Relaxed crystal structures

Cu3AlAs2 (P63/mmc), relaxed in r2SCAN+rVV10:
{"group": "P6_3/mmc", "cell": {"a": 3.845, "c": 14.588}, "sites": [["Cu", "2c", "1/3", "2/3", 0.25], ["Cu", "4e", 0, 0, 0.1671], ["Al", "2a", 0, 0, 0], ["As", "4f", "1/3", "2/3", 0.6058]]}

Cu3AlAs2 (I-42d), relaxed in r2SCAN+rVV10:
{"group": "I-42d", "cell": {"a": 5.78, "c": 11.379}, "sites": [["Cu", "4a", 0, 0, 0], ["Al", "4b", 0, 0, 0.5], ["Cu", "8c", 0, 0, 0.2493], ["As", "8d", 0.2515, 0.25, 0.125]]}

Cu3AlAs2 (P3m1), relaxed in r2SCAN+rVV10:
{"group": "P3m1", "cell": {"a": 4.058, "c": 28.153}, "sites": [["As", "1b", "1/3", "2/3", 0], ["Al", "1b", "1/3", "2/3", 0.0878], ["As", "1a", 0, 0, 0.1161], ["Al", "1a", 0, 0, 0.2034], ["As", "1c", "2/3", "1/3", 0.2317], ["Al", "1c", "2/3", "1/3", 0.3191], ["As", "1a", 0, 0, 0.3477], ["Al", "1a", 0, 0, 0.4349], ["As", "1b", "1/3", "2/3", 0.4661], ["Cu", "1c", "2/3", "1/3", 0.5237], ["Cu", "1b", "1/3", "2/3", 0.5503], ["As", "1c", "2/3", "1/3", 0.6099], ["Cu", "1a", 0, 0, 0.5834], ["Cu", "1b", "1/3", "2/3", 0.6391], ["Cu", "1c", "2/3", "1/3", 0.7003], ["As", "1b", "1/3", "2/3", 0.7246], ["Cu", "1a", 0, 0, 0.7564], ["Cu", "1c", "2/3", "1/3", 0.7921], ["Cu", "1b", "1/3", "2/3", 0.8119], ["As", "1c", "2/3", "1/3", 0.8779], ["Cu", "1a", 0, 0, 0.8468], ["Cu", "1b", "1/3", "2/3", 0.9056], ["Cu", "1c", "2/3", "1/3", 0.9642], ["Cu", "1a", 0, 0, 0.9852]]}

Cu3As (P-3m1), no spin, relaxed in r2SCAN+rVV10:
{"group": "P-3m1", "cell": {"a": 4.093, "c": 7.497}, "sites": [["As", "2d", "1/3", "2/3", 0.6994], ["Cu", "2c", 0, 0, 0.1678], ["Cu", "2d", "1/3", "2/3", 0.0242], ["Cu", "2d", "1/3", "2/3", 0.3645]]}

Cu2As (P4/nmm), no spin, relaxed in r2SCAN+rVV10:
{"group": "P4/nmm", "origin": 1, "cell": {"a": 3.762, "c": 5.849}, "sites": [["Cu", "2a", 0, 0, 0], ["Cu", "2c", 0, 0.5, 0.3004], ["As", "2c", 0, 0.5, 0.7134]]}

Cu3AlAs2 (Pmm2), relaxed in r2SCAN+rVV10:
{"group": "Pmm2", "cell": {"a": 3.863, "b": 3.865, "c": 85.131}, "sites": [["As", "1a", 0, 0, 0], ["Al", "1b", 0, 0.5, 0.0174], ["As", "1d", 0.5, 0.5, 0.0346], ["Al", "1c", 0.5, 0, 0.0518], ["As", "1a", 0, 0, 0.069], ["Al", "1b", 0, 0.5, 0.0861], ["As", "1d", 0.5, 0.5, 0.1033], ["Al", "1c", 0.5, 0, 0.1205], ["As", "1a", 0, 0, 0.1377], ["Al", "1b", 0, 0.5, 0.1549], ["As", "1d", 0.5, 0.5, 0.1721], ["Al", "1c", 0.5, 0, 0.1893], ["As", "1a", 0, 0, 0.2065], ["Al", "1b", 0, 0.5, 0.2236], ["As", "1d", 0.5, 0.5, 0.2408], ["Al", "1c", 0.5, 0, 0.258], ["As", "1a", 0, 0, 0.2752], ["Al", "1b", 0, 0.5, 0.2924], ["As", "1d", 0.5, 0.5, 0.3096], ["Al", "1c", 0.5, 0, 0.3268], ["As", "1a", 0, 0, 0.344], ["Al", "1b", 0, 0.5, 0.3612], ["As", "1d", 0.5, 0.5, 0.3784], ["Al", "1c", 0.5, 0, 0.3955], ["As", "1a", 0, 0, 0.4128], ["Al", "1b", 0, 0.5, 0.4305], ["As", "1d", 0.5, 0.5, 0.4499], ["Cu", "1a", 0, 0, 0.4526], ["Cu", "1b", 0, 0.5, 0.4727], ["Cu", "1c", 0.5, 0, 0.4713], ["As", "1a", 0, 0, 0.4902], ["Cu", "1d", 0.5, 0.5, 0.4921], ["Cu", "1a", 0, 0, 0.5187], ["As", "1d", 0.5, 0.5, 0.52], ["Cu", "1b", 0, 0.5, 0.5387], ["Cu", "1c", 0.5, 0, 0.5388], ["As", "1a", 0, 0, 0.5579], ["Cu", "1d", 0.5, 0.5, 0.5587], ["Cu", "1a", 0, 0, 0.586], ["As", "1d", 0.5, 0.5, 0.587], ["Cu", "1b", 0, 0.5, 0.6059], ["Cu", "1c", 0.5, 0, 0.6059], ["As", "1a", 0, 0, 0.6249], ["Cu", "1d", 0.5, 0.5, 0.6258], ["Cu", "1a", 0, 0, 0.6531], ["As", "1d", 0.5, 0.5, 0.654], ["Cu", "1b", 0, 0.5, 0.673], ["Cu", "1c", 0.5, 0, 0.673], ["As", "1a", 0, 0, 0.692], ["Cu", "1d", 0.5, 0.5, 0.6929], ["Cu", "1a", 0, 0, 0.7202], ["As", "1d", 0.5, 0.5, 0.7211], ["Cu", "1b", 0, 0.5, 0.7401], ["Cu", "1c", 0.5, 0, 0.7401], ["As", "1a", 0, 0, 0.7591], ["Cu", "1d", 0.5, 0.5, 0.76], ["Cu", "1a", 0, 0, 0.7873], ["As", "1d", 0.5, 0.5, 0.7882], ["Cu", "1b", 0, 0.5, 0.8071], ["Cu", "1c", 0.5, 0, 0.8071], ["As", "1a", 0, 0, 0.8262], ["Cu", "1d", 0.5, 0.5, 0.8269], ["Cu", "1a", 0, 0, 0.8544], ["As", "1d", 0.5, 0.5, 0.8552], ["Cu", "1b", 0, 0.5, 0.8736], ["Cu", "1c", 0.5, 0, 0.8736], ["Cu", "1a", 0, 0, 0.8921], ["Cu", "1d", 0.5, 0.5, 0.8922], ["Cu", "1b", 0, 0.5, 0.91], ["Cu", "1c", 0.5, 0, 0.91], ["Cu", "1a", 0, 0, 0.9282], ["Cu", "1d", 0.5, 0.5, 0.928], ["Cu", "1b", 0, 0.5, 0.9462], ["Cu", "1c", 0.5, 0, 0.946], ["Cu", "1a", 0, 0, 0.9641], ["Cu", "1d", 0.5, 0.5, 0.9639], ["Cu", "1b", 0, 0.5, 0.9821], ["Cu", "1c", 0.5, 0, 0.9831]]}

Cu3As (Cmcm), no spin, relaxed in r2SCAN+rVV10:
{"group": "Cmcm", "cell": {"a": 3.694, "b": 15.351, "c": 3.688}, "sites": [["Cu", "4c", 0, 0.0572, 0.25], ["Cu", "4c", 0, 0.4435, 0.25], ["Cu", "4c", 0, 0.6722, 0.25], ["As", "4c", 0, 0.8313, 0.25]]}

Cu3AlAs2 (P31m), relaxed in r2SCAN+rVV10:
{"group": "P31m", "cell": {"a": 6.982, "c": 28.13}, "sites": [["As", "3c", 0.3444, 0, 0], ["Al", "3c", 0.3366, 0, 0.0872], ["As", "1a", 0, 0, 0.1149], ["As", "2b", "1/3", "2/3", 0.1164], ["Al", "1a", 0, 0, 0.2029], ["Al", "2b", "1/3", "2/3", 0.2039], ["As", "3c", 0.6683, 0, 0.232], ["Al", "3c", 0.6705, 0, 0.3197], ["As", "1a", 0, 0, 0.3518], ["As", "2b", "1/3", "2/3", 0.3469], ["Al", "1a", 0, 0, 0.4409], ["Al", "2b", "1/3", "2/3", 0.4337], ["As", "3c", 0.34, 0, 0.4653], ["Cu", "3c", 0.5635, 0, 0.5301], ["Cu", "3c", 0.2137, 0, 0.5479], ["As", "3c", 0.6672, 0, 0.6091], ["Cu", "1a", 0, 0, 0.6251], ["Cu", "2b", "1/3", "2/3", 0.5873], ["Cu", "3c", 0.3587, 0, 0.6483], ["Cu", "3c", 0.7409, 0, 0.6949], ["As", "3c", 0.3453, 0, 0.7383], ["Cu", "1a", 0, 0, 0.763], ["Cu", "2b", "1/3", "2/3", 0.7009], ["Cu", "3c", 0.6371, 0, 0.7837], ["Cu", "3c", 0.2786, 0, 0.8244], ["As", "3c", 0.6659, 0, 0.8712], ["Cu", "1a", 0, 0, 0.8966], ["Cu", "2b", "1/3", "2/3", 0.842], ["Cu", "3c", 0.3639, 0, 0.9129], ["Cu", "3c", 0.7049, 0, 0.9598], ["Cu", "1a", 0, 0, 0.01], ["Cu", "2b", "1/3", "2/3", 0.9718]]}

Cu3AlAs2 (Amm2), relaxed in r2SCAN+rVV10:
{"group": "Amm2", "cell": {"a": 3.867, "b": 3.873, "c": 171.023}, "sites": [["As", "2a", 0, 0, 0], ["Al", "2a", 0, 0, 0.5087], ["As", "2b", 0.5, 0, 0.5172], ["Al", "2b", 0.5, 0, 0.0257], ["As", "2a", 0, 0, 0.0343], ["Al", "2a", 0, 0, 0.5428], ["As", "2b", 0.5, 0, 0.5514], ["Al", "2b", 0.5, 0, 0.0599], ["As", "2a", 0, 0, 0.0685], ["Al", "2a", 0, 0, 0.577], ["As", "2b", 0.5, 0, 0.5855], ["Al", "2b", 0.5, 0, 0.0941], ["As", "2a", 0, 0, 0.1026], ["Al", "2a", 0, 0, 0.6112], ["As", "2b", 0.5, 0, 0.6197], ["Al", "2b", 0.5, 0, 0.1283], ["As", "2a", 0, 0, 0.1368], ["Al", "2a", 0, 0, 0.6454], ["As", "2b", 0.5, 0, 0.6539], ["Al", "2b", 0.5, 0, 0.1625], ["As", "2a", 0, 0, 0.171], ["Al", "2a", 0, 0, 0.6795], ["As", "2b", 0.5, 0, 0.6881], ["Al", "2b", 0.5, 0, 0.1966], ["As", "2a", 0, 0, 0.2052], ["Al", "2a", 0, 0, 0.7137], ["As", "2b", 0.5, 0, 0.7222], ["Cu", "2b", 0.5, 0, 0.2297], ["As", "2a", 0, 0, 0.2385], ["Cu", "2b", 0.5, 0, 0.7382], ["Cu", "2a", 0, 0, 0.2523], ["As", "2b", 0.5, 0, 0.7524], ["Cu", "2a", 0, 0, 0.7621], ["Cu", "2b", 0.5, 0, 0.262], ["As", "2a", 0, 0, 0.2713], ["Cu", "2b", 0.5, 0, 0.7719], ["Cu", "2a", 0, 0, 0.2855], ["As", "2b", 0.5, 0, 0.7859], ["Cu", "2a", 0, 0, 0.7953], ["Cu", "2b", 0.5, 0, 0.2953], ["As", "2a", 0, 0, 0.3047], ["Cu", "2b", 0.5, 0, 0.8052], ["Cu", "2a", 0, 0, 0.3188], ["As", "2b", 0.5, 0, 0.8193], ["Cu", "2a", 0, 0, 0.8287], ["Cu", "2b", 0.5, 0, 0.3287], ["As", "2a", 0, 0, 0.3381], ["Cu", "2b", 0.5, 0, 0.8385], ["Cu", "2a", 0, 0, 0.3521], ["As", "2b", 0.5, 0, 0.8526], ["Cu", "2a", 0, 0, 0.862], ["Cu", "2b", 0.5, 0, 0.362], ["As", "2a", 0, 0, 0.3714], ["Cu", "2b", 0.5, 0, 0.8719], ["Cu", "2a", 0, 0, 0.3855], ["As", "2b", 0.5, 0, 0.8859], ["Cu", "2a", 0, 0, 0.8953], ["Cu", "2b", 0.5, 0, 0.3953], ["As", "2a", 0, 0, 0.4048], ["Cu", "2b", 0.5, 0, 0.9051], ["Cu", "2a", 0, 0, 0.4189], ["As", "2b", 0.5, 0, 0.9193], ["Cu", "2a", 0, 0, 0.9284], ["Cu", "2b", 0.5, 0, 0.4283], ["Cu", "2a", 0, 0, 0.4375], ["Cu", "2b", 0.5, 0, 0.9376], ["Cu", "2a", 0, 0, 0.9464], ["Cu", "2b", 0.5, 0, 0.4464], ["Cu", "2a", 0, 0, 0.4554], ["Cu", "2b", 0.5, 0, 0.9554], ["Cu", "2a", 0, 0, 0.9643], ["Cu", "2b", 0.5, 0, 0.4642], ["Cu", "2a", 0, 0, 0.4733], ["Cu", "2b", 0.5, 0, 0.9732], ["Cu", "2a", 0, 0, 0.9822], ["Cu", "2b", 0.5, 0, 0.4821], ["Cu", "2a", 0, 0, 0.4911], ["Cu", "2b", 0.5, 0, 0.9916]]}

Cu3AlAs2 (P-4m2), relaxed in r2SCAN+rVV10:
{"group": "P-4m2", "cell": {"a": 3.849, "c": 5.968}, "sites": [["Al", "1a", 0, 0, 0], ["Cu", "1b", 0.5, 0.5, 0], ["Cu", "2g", 0, 0.5, 0.2928], ["As", "2g", 0, 0.5, 0.7063]]}

Cu3AlAs2 (Aem2), relaxed in r2SCAN+rVV10:
{"group": "Aem2", "cell": {"a": 4.177, "b": 7.827, "c": 11.16}, "sites": [["Cu", "4a", 0, 0, 0], ["Cu", "4c", 0.1555, 0.25, 0.1527], ["Cu", "4c", 0.3393, 0.25, 0.8125], ["Al", "4b", 0.5, 0, 0.1482], ["As", "4a", 0, 0, 0.2821], ["As", "4c", 0.3731, 0.25, 0.4998]]}

Cu3AlAs2 (Cm), relaxed in r2SCAN+rVV10:
{"group": "Cm", "cell": {"a": 170.605, "b": 3.879, "c": 3.874, "beta": 89.93}, "sites": [["As", "2a", 0, 0, 0], ["Al", "2a", 0.5087, 0, -0.0008], ["As", "2a", 0.5172, 0, 0.4987], ["Al", "2a", 0.0258, 0, 0.4983], ["As", "2a", 0.0343, 0, -0.0021], ["Al", "2a", 0.5429, 0, -0.0026], ["As", "2a", 0.5514, 0, 0.497], ["Al", "2a", 0.06, 0, 0.4966], ["As", "2a", 0.0685, 0, -0.0038], ["Al", "2a", 0.5771, 0, -0.0042], ["As", "2a", 0.5856, 0, 0.4953], ["Al", "2a", 0.0942, 0, 0.4949], ["As", "2a", 0.1027, 0, -0.0055], ["Al", "2a", 0.6113, 0, -0.0059], ["As", "2a", 0.6198, 0, 0.4936], ["Al", "2a", 0.1284, 0, 0.4932], ["As", "2a", 0.1369, 0, -0.0072], ["Al", "2a", 0.6455, 0, -0.0077], ["As", "2a", 0.654, 0, 0.4919], ["Al", "2a", 0.1626, 0, 0.4915], ["As", "2a", 0.1711, 0, -0.009], ["Al", "2a", 0.6797, 0, -0.0094], ["As", "2a", 0.6883, 0, 0.4901], ["Al", "2a", 0.1968, 0, 0.4895], ["As", "2a", 0.2054, 0, -0.0108], ["Al", "2a", 0.7139, 0, -0.013], ["As", "2a", 0.7224, 0, 0.4873], ["Cu", "2a", 0.2299, 0, 0.4704], ["As", "2a", 0.2386, 0, -0.0135], ["Cu", "2a", 0.738, 0, 0.5932], ["Cu", "2a", 0.2524, 0, 0.0174], ["As", "2a", 0.7523, 0, 0.5048], ["Cu", "2a", 0.7621, 0, -0.0032], ["Cu", "2a", 0.262, 0, 0.5122], ["As", "2a", 0.2713, 0, 0.0113], ["Cu", "2a", 0.7719, 0, 0.492], ["Cu", "2a", 0.2855, 0, 0.0107], ["As", "2a", 0.7859, 0, 0.5141], ["Cu", "2a", 0.7953, 0, 0.0148], ["Cu", "2a", 0.2953, 0, 0.5107], ["As", "2a", 0.3047, 0, 0.0108], ["Cu", "2a", 0.8052, 0, 0.5154], ["Cu", "2a", 0.3188, 0, 0.01], ["As", "2a", 0.8193, 0, 0.5081], ["Cu", "2a", 0.8287, 0, 0.0079], ["Cu", "2a", 0.3287, 0, 0.5089], ["As", "2a", 0.3381, 0, 0.0081], ["Cu", "2a", 0.8385, 0, 0.5078], ["Cu", "2a", 0.3522, 0, 0.0055], ["As", "2a", 0.8526, 0, 0.5065], ["Cu", "2a", 0.8621, 0, 0.0061], ["Cu", "2a", 0.3621, 0, 0.5058], ["As", "2a", 0.3715, 0, 0.0057], ["Cu", "2a", 0.8719, 0, 0.5059], ["Cu", "2a", 0.3856, 0, 0.0046], ["As", "2a", 0.886, 0, 0.5046], ["Cu", "2a", 0.8954, 0, 0.0041], ["Cu", "2a", 0.3954, 0, 0.5042], ["As", "2a", 0.4049, 0, 0.0037], ["Cu", "2a", 0.9052, 0, 0.5036], ["Cu", "2a", 0.419, 0, 0.0037], ["As", "2a", 0.9194, 0, 0.5036], ["Cu", "2a", 0.9285, 0, 1.0031], ["Cu", "2a", 0.4284, 0, 0.5032], ["Cu", "2a", 0.4376, 0, 0.0027], ["Cu", "2a", 0.9377, 0, 0.5027], ["Cu", "2a", 0.9465, 0, 1.0023], ["Cu", "2a", 0.4465, 0, 0.5023], ["Cu", "2a", 0.4554, 0, 0.0019], ["Cu", "2a", 0.9554, 0, 0.5019], ["Cu", "2a", 0.9644, 0, 1.0016], ["Cu", "2a", 0.4643, 0, 0.5015], ["Cu", "2a", 0.4733, 0, 0.0011], ["Cu", "2a", 0.9733, 0, 0.5012], ["Cu", "2a", 0.9822, 0, 1.0008], ["Cu", "2a", 0.4821, 0, 0.5007], ["Cu", "2a", 0.4911, 0, 0.0003], ["Cu", "2a", 0.9916, 0, 0.5004]]}

Cu3AlAs2 (Cm), no spin, relaxed in r2SCAN+rVV10:
{"group": "Cm", "cell": {"a": 65.89, "b": 3.908, "c": 3.88, "beta": 89.89}, "sites": [["As", "2a", 0, 0, 0], ["Al", "2a", 0.5227, 0, -0.0009], ["As", "2a", 0.5446, 0, 0.4984], ["Al", "2a", 0.0667, 0, 0.4977], ["As", "2a", 0.0888, 0, -0.003], ["Al", "2a", 0.6109, 0, -0.0039], ["As", "2a", 0.6329, 0, 0.4954], ["Al", "2a", 0.155, 0, 0.4945], ["As", "2a", 0.1771, 0, -0.0062], ["Al", "2a", 0.6992, 0, -0.0088], ["As", "2a", 0.721, 0, 0.4913], ["Cu", "2a", 0.2401, 0, 0.4661], ["As", "2a", 0.2625, 0, 0.9836], ["Cu", "2a", 0.7603, 0, 0.606], ["Cu", "2a", 0.2983, 0, 0.0131], ["As", "2a", 0.7975, 0, 0.5061], ["Cu", "2a", 0.822, 0, 0.0012], ["Cu", "2a", 0.3219, 0, 0.5098], ["Cu", "2a", 0.3453, 0, 0.0086], ["Cu", "2a", 0.8457, 0, 0.5011], ["Cu", "2a", 0.868, 0, 0.0014], ["Cu", "2a", 0.3683, 0, 0.5067], ["Cu", "2a", 0.3917, 0, 0.0054], ["Cu", "2a", 0.8918, 0, 0.5011], ["As", "2a", 0.915, 0, 0.0009], ["Cu", "2a", 0.4163, 0, 0.5052], ["Cu", "2a", 0.9515, 0, 0.0025], ["As", "2a", 0.4526, 0, 0.5006], ["Cu", "2a", 0.4757, 0, -0.0003], ["Cu", "2a", 0.9776, 0, 0.5008]]}

Cu3AlAs2 (C2/m), relaxed in r2SCAN+rVV10:
{"group": "C2/m", "cell": {"a": 7.024, "b": 4.04, "c": 57.392, "beta": 91.99}, "sites": [["Cu", "4i", 0.0064, 0, 0.0205], ["Cu", "4i", 0.0089, 0, 0.5205], ["Cu", "4i", 0.0476, 0, 0.8941], ["Cu", "4i", 0.0561, 0, 0.395], ["Cu", "4i", 0.2752, 0, 0.5957], ["Cu", "4i", 0.283, 0, 0.0967], ["Cu", "4i", 0.3179, 0, 0.4644], ["Cu", "4i", 0.3216, 0, 0.9642], ["Cu", "4i", 0.3352, 0, 0.0075], ["Cu", "4i", 0.3359, 0, 0.5075], ["Cu", "4i", 0.3546, 0, 0.0522], ["Cu", "4i", 0.3604, 0, 0.5523], ["Al", "4i", 0.0086, 0, 0.2719], ["Al", "4i", 0.3089, 0, 0.6713], ["Al", "4i", 0.3251, 0, 0.2151], ["Al", "4i", 0.3582, 0, 0.8415], ["As", "4i", 0.0038, 0, 0.7707], ["As", "4i", 0.025, 0, 0.0625], ["As", "4i", 0.0315, 0, 0.5622], ["As", "4i", 0.3129, 0, 0.1726], ["As", "4i", 0.3203, 0, 0.7139], ["As", "4i", 0.3623, 0, 0.3425], ["As", "4i", 0.376, 0, 0.8842], ["As", "4i", 0.3855, 0, 0.3855]]}

Cu3As (C2/m), no spin, relaxed in r2SCAN+rVV10:
{"group": "C2/m", "cell": {"a": 7.218, "b": 3.978, "c": 15.684, "beta": 82.93}, "sites": [["Cu", "4i", 0.3306, 0, 0.0276], ["Cu", "4i", 0.9954, 0, 0.0753], ["Cu", "4i", 0.6598, 0, 0.1314], ["Cu", "4i", 0.3257, 0, 0.1916], ["As", "4i", 0.9924, 0, 0.2282], ["Cu", "4i", 0.1857, 0, 0.354], ["Cu", "4i", 0.8485, 0, 0.3846], ["As", "4i", 0.5098, 0, 0.422]]}

Cu3AlAs2 (Cm), no spin, relaxed in r2SCAN+rVV10:
{"group": "Cm", "cell": {"a": 7.027, "b": 4.035, "c": 86.062, "beta": 91.94}, "sites": [["As", "2a", 0, 0, 0], ["Cu", "2a", 0.6705, 0, 0.0063], ["Cu", "2a", 0.3397, 0, 0.0129], ["As", "2a", 0.5889, 0, 0.0349], ["Cu", "2a", 0.2598, 0, 0.0419], ["Cu", "2a", 0.9376, 0, 0.0529], ["Cu", "2a", 0.6105, 0, 0.0629], ["Cu", "2a", 0.2834, 0, 0.0716], ["Cu", "2a", 0.955, 0, 0.0816], ["Cu", "2a", 0.6278, 0, 0.0903], ["Cu", "2a", 0.3011, 0, 0.1004], ["Cu", "2a", 0.9786, 0, 0.1113], ["As", "2a", 0.6498, 0, 0.1182], ["Cu", "2a", 0.897, 0, 0.1406], ["Cu", "2a", 0.5659, 0, 0.1468], ["As", "2a", 0.2372, 0, 0.1533], ["As", "2a", 0.2632, 0, 0.1816], ["Cu", "2a", 0.9345, 0, 0.1882], ["Cu", "2a", 0.6036, 0, 0.1943], ["As", "2a", 0.8519, 0, 0.2167], ["Cu", "2a", 0.523, 0, 0.2236], ["Cu", "2a", 0.2003, 0, 0.2346], ["Cu", "2a", 0.8732, 0, 0.2447], ["Cu", "2a", 0.5457, 0, 0.2534], ["Cu", "2a", 0.2173, 0, 0.2634], ["Cu", "2a", 0.8899, 0, 0.2721], ["Cu", "2a", 0.5628, 0, 0.2822], ["Cu", "2a", 0.2401, 0, 0.2931], ["As", "2a", 0.9113, 0, 0.3], ["Cu", "2a", 0.1592, 0, 0.3225], ["Cu", "2a", 0.8283, 0, 0.3285], ["As", "2a", 0.4995, 0, 0.3351], ["As", "2a", 0.527, 0, 0.3634], ["Cu", "2a", 0.1983, 0, 0.3701], ["Cu", "2a", 0.8674, 0, 0.3759], ["As", "2a", 0.1156, 0, 0.3985], ["Cu", "2a", 0.7865, 0, 0.4053], ["Cu", "2a", 0.4639, 0, 0.4164], ["Cu", "2a", 0.1367, 0, 0.4265], ["Cu", "2a", 0.8088, 0, 0.4351], ["Cu", "2a", 0.48, 0, 0.4452], ["Cu", "2a", 0.152, 0, 0.4539], ["Cu", "2a", 0.8247, 0, 0.464], ["Cu", "2a", 0.5013, 0, 0.4749], ["As", "2a", 0.1721, 0, 0.4818], ["Cu", "2a", 0.4305, 0, 0.5045], ["Cu", "2a", 0.1005, 0, 0.5108], ["As", "2a", 0.772, 0, 0.5174], ["Al", "2a", 0.7899, 0, 0.5459], ["As", "2a", 0.461, 0, 0.5552], ["Al", "2a", 0.4727, 0, 0.5837], ["As", "2a", 0.1439, 0, 0.5931], ["Al", "2a", 0.156, 0, 0.6215], ["As", "2a", 0.8271, 0, 0.6309], ["Al", "2a", 0.8394, 0, 0.6594], ["As", "2a", 0.5106, 0, 0.6687], ["Al", "2a", 0.5226, 0, 0.6972], ["As", "2a", 0.1938, 0, 0.7066], ["Al", "2a", 0.2059, 0, 0.735], ["As", "2a", 0.8771, 0, 0.7444], ["Al", "2a", 0.8892, 0, 0.7729], ["As", "2a", 0.5604, 0, 0.7822], ["Al", "2a", 0.5724, 0, 0.8107], ["As", "2a", 0.2436, 0, 0.8201], ["Al", "2a", 0.2558, 0, 0.8485], ["As", "2a", 0.9269, 0, 0.8579], ["Al", "2a", 0.939, 0, 0.8864], ["As", "2a", 0.6102, 0, 0.8957], ["Al", "2a", 0.6223, 0, 0.9242], ["As", "2a", 0.2935, 0, 0.9336], ["Al", "2a", 0.3049, 0, 0.9621], ["As", "2a", 0.976, 0, 0.9712]]}
